Relaxed structures from a DFT study of these cases:
- B in place of one Al atom in the top plane of the Al/Sc-terminated Al3Sc(111) surface
- B in place of one Al atom 2.5 Å below the Al/Sc-terminated Al3Sc(111) surface
- B in place of one Al atom 4.9 Å below the Al/Sc-terminated Al3Sc(111) surface

They can include metastable forms, forms that only their symmetry keeps from distorting, and reference structures, such as a clean host or a free molecule. Many lattices were held, and may come from another functional. Learned potentials proposed many of the starting structures, and made any amorphous part.

A slab (53 Al, 1 B and 18 Sc atoms), relaxed in rev-vdW-DF2 with the first 24 atoms held:
72
Lattice="10.0212 0 0 -5.0106 8.6786 0 0 0 25.3" pbc="T T F"
Sc 3.34 0 5.5
Al 8.351 0 5.5
Al 0.835 1.446 5.5
Al 5.846 1.446 5.5
Sc -1.67 2.893 5.5
Al 3.34 2.893 5.5
Al 0.835 4.339 5.5
Al 5.846 4.339 5.5
Al -1.67 5.786 5.5
Sc 3.34 5.786 5.5
Al -4.176 7.232 5.5
Al 0.835 7.232 5.5
Al 1.67 0 7.862
Sc 6.681 0 7.862
Al -0.835 1.446 7.862
Al 4.176 1.446 7.862
Sc 1.67 2.893 7.862
Al 6.681 2.893 7.862
Al -0.835 4.339 7.862
Al 4.175 4.339 7.862
Sc -3.34 5.786 7.862
Al 1.67 5.786 7.862
Al -0.835 7.232 7.862
Al 4.175 7.232 7.862
Sc 10.013 0.003 10.24
Al 2.506 1.45 10.239
Al 7.513 1.441 10.24
Al 0.009 2.896 10.226
Sc 5.017 2.887 10.24
Al -2.507 4.349 10.226
Al 2.507 4.339 10.237
Sc 0.004 5.792 10.241
Al 5.013 5.788 10.239
Al -2.507 7.234 10.237
Al 5.021 -0.001 10.255
Al 2.5 7.241 10.255
Al 8.329 0.003 12.644
Al 0.83 1.441 12.597
Al 5.859 1.429 12.644
Sc -1.658 2.915 12.571
Al 3.353 2.878 12.607
Al 0.845 4.345 12.594
Al 5.843 4.333 12.597
Al -1.67 5.798 12.594
Sc 3.348 5.768 12.619
Al 5.826 7.236 12.607
Sc -1.69 8.676 12.619
Al 0.845 7.249 12.66
Sc 1.672 2.887 14.929
Sc 6.674 5.785 14.93
Al 4.141 1.402 15.002
Al -0.849 1.501 14.958
Al 6.734 2.909 14.957
Al -0.837 4.337 14.961
Al 4.181 4.324 15.032
Al 1.696 5.771 15.006
Al -0.861 7.248 15.006
Al 4.154 7.18 15.003
Al -3.357 8.676 15.033
Sc 6.717 0.065 15.194
B 7.73 1.82 16.743
Sc 9.812 0.029 17.274
Sc 5.141 2.727 17.273
Sc -0.031 5.733 17.28
Al -0.158 2.866 17.379
Al 7.571 4.19 17.379
Al 2.406 1.411 17.51
Al 2.561 4.248 17.507
Al 5.028 5.682 17.509
Al 2.478 6.995 17.464
Al -2.613 7.236 17.507
Al -0.192 8.536 17.464

A slab (53 Al, 1 B and 18 Sc atoms), relaxed in rev-vdW-DF2 with the first 24 atoms held:
72
Lattice="10.0212 0 0 -5.0106 8.6786 0 0 0 25.3" pbc="T T F"
Sc 3.34 0 5.5
Al 8.351 0 5.5
Al 0.835 1.446 5.5
Al 5.846 1.446 5.5
Sc -1.67 2.893 5.5
Al 3.34 2.893 5.5
Al 0.835 4.339 5.5
Al 5.846 4.339 5.5
Al -1.67 5.786 5.5
Sc 3.34 5.786 5.5
Al -4.176 7.232 5.5
Al 0.835 7.232 5.5
Al 1.67 0 7.862
Sc 6.681 0 7.862
Al -0.835 1.446 7.862
Al 4.176 1.446 7.862
Sc 1.67 2.893 7.862
Al 6.681 2.893 7.862
Al -0.835 4.339 7.862
Al 4.175 4.339 7.862
Sc -3.34 5.786 7.862
Al 1.67 5.786 7.862
Al -0.835 7.232 7.862
Al 4.175 7.232 7.862
Sc 0.003 0.003 10.242
Al 5.021 0.007 10.233
Al 2.495 1.459 10.244
Al -0.005 2.894 10.245
Sc 5.012 2.897 10.242
Al -2.501 4.335 10.244
Al 2.5 4.334 10.24
Sc 0.004 5.792 10.226
Al 5.027 5.783 10.245
Al -2.507 7.224 10.24
Al 2.506 7.244 10.233
Al 7.522 1.457 10.266
Sc 3.33 0.011 12.595
Al 8.353 0.008 12.619
Al 0.812 1.447 12.63
Al 5.852 1.452 12.619
Al 3.325 2.889 12.626
Al 5.858 4.319 12.63
Al 0.839 4.356 12.583
Al -1.658 5.797 12.583
Sc 3.355 5.782 12.595
Al 0.843 7.245 12.574
Al 5.851 7.217 12.626
Sc -1.651 2.927 12.733
Al 1.726 5.772 14.927
Al -0.874 7.273 14.926
Sc 1.634 8.615 14.933
Al 4.095 1.395 15.022
Sc 1.504 2.928 14.968
Al 4.166 4.308 15.009
Sc -3.226 5.659 14.967
Al 4.172 7.137 15.022
Al -3.362 8.655 15.008
Al 9.115 1.425 15.063
Al 6.698 2.82 15.063
B -1.159 3.778 15.4
Sc -0.118 5.581 17.003
Sc 4.939 2.808 17.313
Sc 4.974 8.573 17.313
Al 2.449 7.102 17.446
Al -0.083 8.564 17.446
Al 7.45 1.332 17.534
Al 2.453 1.362 17.481
Al -0.136 2.793 17.464
Al 7.498 4.171 17.463
Al 2.435 4.284 17.486
Al 4.965 5.698 17.48
Al -2.517 7.144 17.487

A slab (53 Al, 1 B and 18 Sc atoms), relaxed in rev-vdW-DF2 with the first 24 atoms held:
72
Lattice="10.0212 0 0 -5.0106 8.6786 0 0 0 25.3" pbc="T T F"
Sc 3.34 0 5.5
Al 8.351 0 5.5
Al 0.835 1.446 5.5
Al 5.846 1.446 5.5
Sc -1.67 2.893 5.5
Al 3.34 2.893 5.5
Al 0.835 4.339 5.5
Al 5.846 4.339 5.5
Al -1.67 5.786 5.5
Sc 3.34 5.786 5.5
Al -4.176 7.232 5.5
Al 0.835 7.232 5.5
Al 1.67 0 7.862
Sc 6.681 0 7.862
Al -0.835 1.446 7.862
Al 4.176 1.446 7.862
Sc 1.67 2.893 7.862
Al 6.681 2.893 7.862
Al -0.835 4.339 7.862
Al 4.175 4.339 7.862
Sc -3.34 5.786 7.862
Al 1.67 5.786 7.862
Al -0.835 7.232 7.862
Al 4.175 7.232 7.862
Al 5.019 0.007 10.234
Al 2.49 1.454 10.236
Sc 5.002 2.893 10.242
Al 2.502 4.341 10.226
Sc 0.005 5.794 10.21
Al 5.025 5.776 10.236
Al -2.502 7.23 10.226
Al 2.507 7.243 10.234
Sc -5.006 8.671 10.242
Al 7.527 1.466 10.26
Al -0.006 2.898 10.265
Al -2.498 4.336 10.265
Sc 3.319 0 12.585
Al 0.8 1.421 12.637
Al 5.836 1.435 12.606
Al 3.298 2.882 12.618
Al 5.841 4.296 12.638
Al 0.8 4.373 12.599
Al -1.623 5.772 12.599
Sc 3.351 5.767 12.585
Al 0.835 7.232 12.568
Al 5.857 7.19 12.618
Al 3.335 8.664 12.607
Sc -1.647 2.933 12.725
B -0.632 4.691 14.547
Sc 1.496 2.939 14.948
Sc -3.214 5.658 14.948
Al 1.661 5.762 14.89
Al -0.851 7.212 14.89
Sc 1.649 8.641 14.948
Al 4.096 1.407 14.986
Al 4.123 4.311 15.014
Al 4.182 7.144 14.986
Al -3.338 8.619 15.014
Al 9.122 1.413 15.072
Al 6.683 2.82 15.071
Sc -0.161 5.507 16.937
Sc 4.919 2.757 17.299
Sc 4.939 8.531 17.3
Al 2.414 4.25 17.441
Al 2.412 7.037 17.418
Al -2.535 7.108 17.441
Al -0.122 8.5 17.418
Al 2.423 1.303 17.498
Al 4.929 5.642 17.497
Al 7.428 1.294 17.624
Al -0.093 2.677 17.57
Al 7.376 4.151 17.57

A slab (53 Al, 1 B and 18 Sc atoms), relaxed in rev-vdW-DF2 with the first 24 atoms held:
72
Lattice="10.0212 0 0 -5.0106 8.6786 0 0 0 25.3" pbc="T T F"
Sc 3.34 0 5.5
Al 8.351 0 5.5
Al 0.835 1.446 5.5
Al 5.846 1.446 5.5
Sc -1.67 2.893 5.5
Al 3.34 2.893 5.5
Al 0.835 4.339 5.5
Al 5.846 4.339 5.5
Al -1.67 5.786 5.5
Sc 3.34 5.786 5.5
Al -4.176 7.232 5.5
Al 0.835 7.232 5.5
Al 1.67 0 7.862
Sc 6.681 0 7.862
Al -0.835 1.446 7.862
Al 4.176 1.446 7.862
Sc 1.67 2.893 7.862
Al 6.681 2.893 7.862
Al -0.835 4.339 7.862
Al 4.175 4.339 7.862
Sc -3.34 5.786 7.862
Al 1.67 5.786 7.862
Al -0.835 7.232 7.862
Al 4.175 7.232 7.862
Al 2.497 1.45 10.233
Al 7.496 1.442 10.241
Al -0.019 2.885 10.242
Al 2.512 4.32 10.241
Sc 0 5.773 10.218
Al -2.501 7.24 10.206
Al 2.509 7.212 10.242
Al 0.007 8.673 10.233
Sc 4.999 8.672 10.218
Sc 5.036 2.937 10.319
Al 7.476 4.379 10.262
Al 5.065 5.771 10.262
B 6.05 4.693 12.317
Al -1.721 5.759 12.523
Al 5.848 7.175 12.524
Al 0.794 1.431 12.578
Al 5.812 1.407 12.615
Al 3.323 2.843 12.615
Sc 8.224 2.919 12.598
Al 0.802 4.301 12.583
Sc 3.426 5.689 12.598
Al 0.842 7.189 12.578
Al 3.324 8.63 12.583
Sc -1.686 8.652 12.595
Sc 6.595 5.636 14.726
Sc 1.624 2.822 14.916
Sc 1.632 8.603 14.916
Al 4.107 1.328 15.031
Al 9.133 1.398 14.967
Al 6.664 2.795 15.023
Al -0.909 4.256 14.984
Al 4.1 4.276 15.023
Al 1.656 5.716 14.967
Al 4.141 7.127 14.984
Al -0.909 7.159 14.966
Al -3.365 8.578 14.966
Sc 4.965 2.813 17.285
Sc -0.04 5.711 17.258
Sc 4.967 8.606 17.258
Al -0.068 2.825 17.433
Al 7.474 4.266 17.448
Al 4.969 5.713 17.448
Al -2.558 7.14 17.445
Al 2.481 7.14 17.434
Al 2.469 1.35 17.461
Al 7.477 1.389 17.495
Al 2.476 4.277 17.495
Al -0.065 8.599 17.46

A slab (53 Al, 1 B and 18 Sc atoms), relaxed in rev-vdW-DF2 with the first 24 atoms held:
72
Lattice="10.0212 0 0 -5.0106 8.6786 0 0 0 25.3" pbc="T T F"
Sc 3.34 0 5.5
Al 8.351 0 5.5
Al 0.835 1.446 5.5
Al 5.846 1.446 5.5
Sc -1.67 2.893 5.5
Al 3.34 2.893 5.5
Al 0.835 4.339 5.5
Al 5.846 4.339 5.5
Al -1.67 5.786 5.5
Sc 3.34 5.786 5.5
Al -4.176 7.232 5.5
Al 0.835 7.232 5.5
Al 1.67 0 7.862
Sc 6.681 0 7.862
Al -0.835 1.446 7.862
Al 4.176 1.446 7.862
Sc 1.67 2.893 7.862
Al 6.681 2.893 7.862
Al -0.835 4.339 7.862
Al 4.175 4.339 7.862
Sc -3.34 5.786 7.862
Al 1.67 5.786 7.862
Al -0.835 7.232 7.862
Al 4.175 7.232 7.862
Al 5.023 0.013 10.241
Al 7.504 1.45 10.236
Al 2.51 1.463 10.241
Al -0.004 2.888 10.243
Al 2.514 4.331 10.236
Al -2.513 4.355 10.226
Sc 0.001 5.782 10.222
Al 5.028 5.787 10.226
Al 2.503 7.226 10.243
Al -2.495 7.25 10.208
Sc 5.007 8.677 10.222
Sc 5.034 2.934 10.326
Al -1.67 5.77 12.545
Al 5.832 7.224 12.544
Al 0.783 1.413 12.602
Al 5.805 1.455 12.629
Al 3.368 2.862 12.629
Sc 8.228 2.923 12.601
Al 0.829 4.304 12.588
Sc 3.428 5.694 12.601
Al 0.832 7.17 12.602
Sc -1.688 8.647 12.595
Al 3.314 8.655 12.588
B 5.636 3.974 12.847
Sc 6.594 5.634 14.736
Sc 1.633 2.836 14.931
Al 6.617 2.825 14.946
Al 4.15 4.25 14.946
Sc 1.64 8.618 14.93
Al 4.115 1.34 15.008
Al 9.122 1.432 14.973
Al -0.899 4.268 14.972
Al 1.69 5.722 14.973
Al 4.147 7.141 14.972
Al -0.892 7.178 14.971
Al -3.358 8.602 14.97
Sc -0.029 5.717 17.246
Sc 4.967 8.618 17.246
Sc 4.968 2.817 17.267
Al 7.472 4.267 17.404
Al 4.972 5.711 17.404
Al -2.55 7.152 17.442
Al 2.469 1.348 17.45
Al 7.496 1.403 17.483
Al -0.068 2.827 17.46
Al 2.479 4.3 17.482
Al 2.484 7.14 17.46
Al -0.066 8.597 17.45
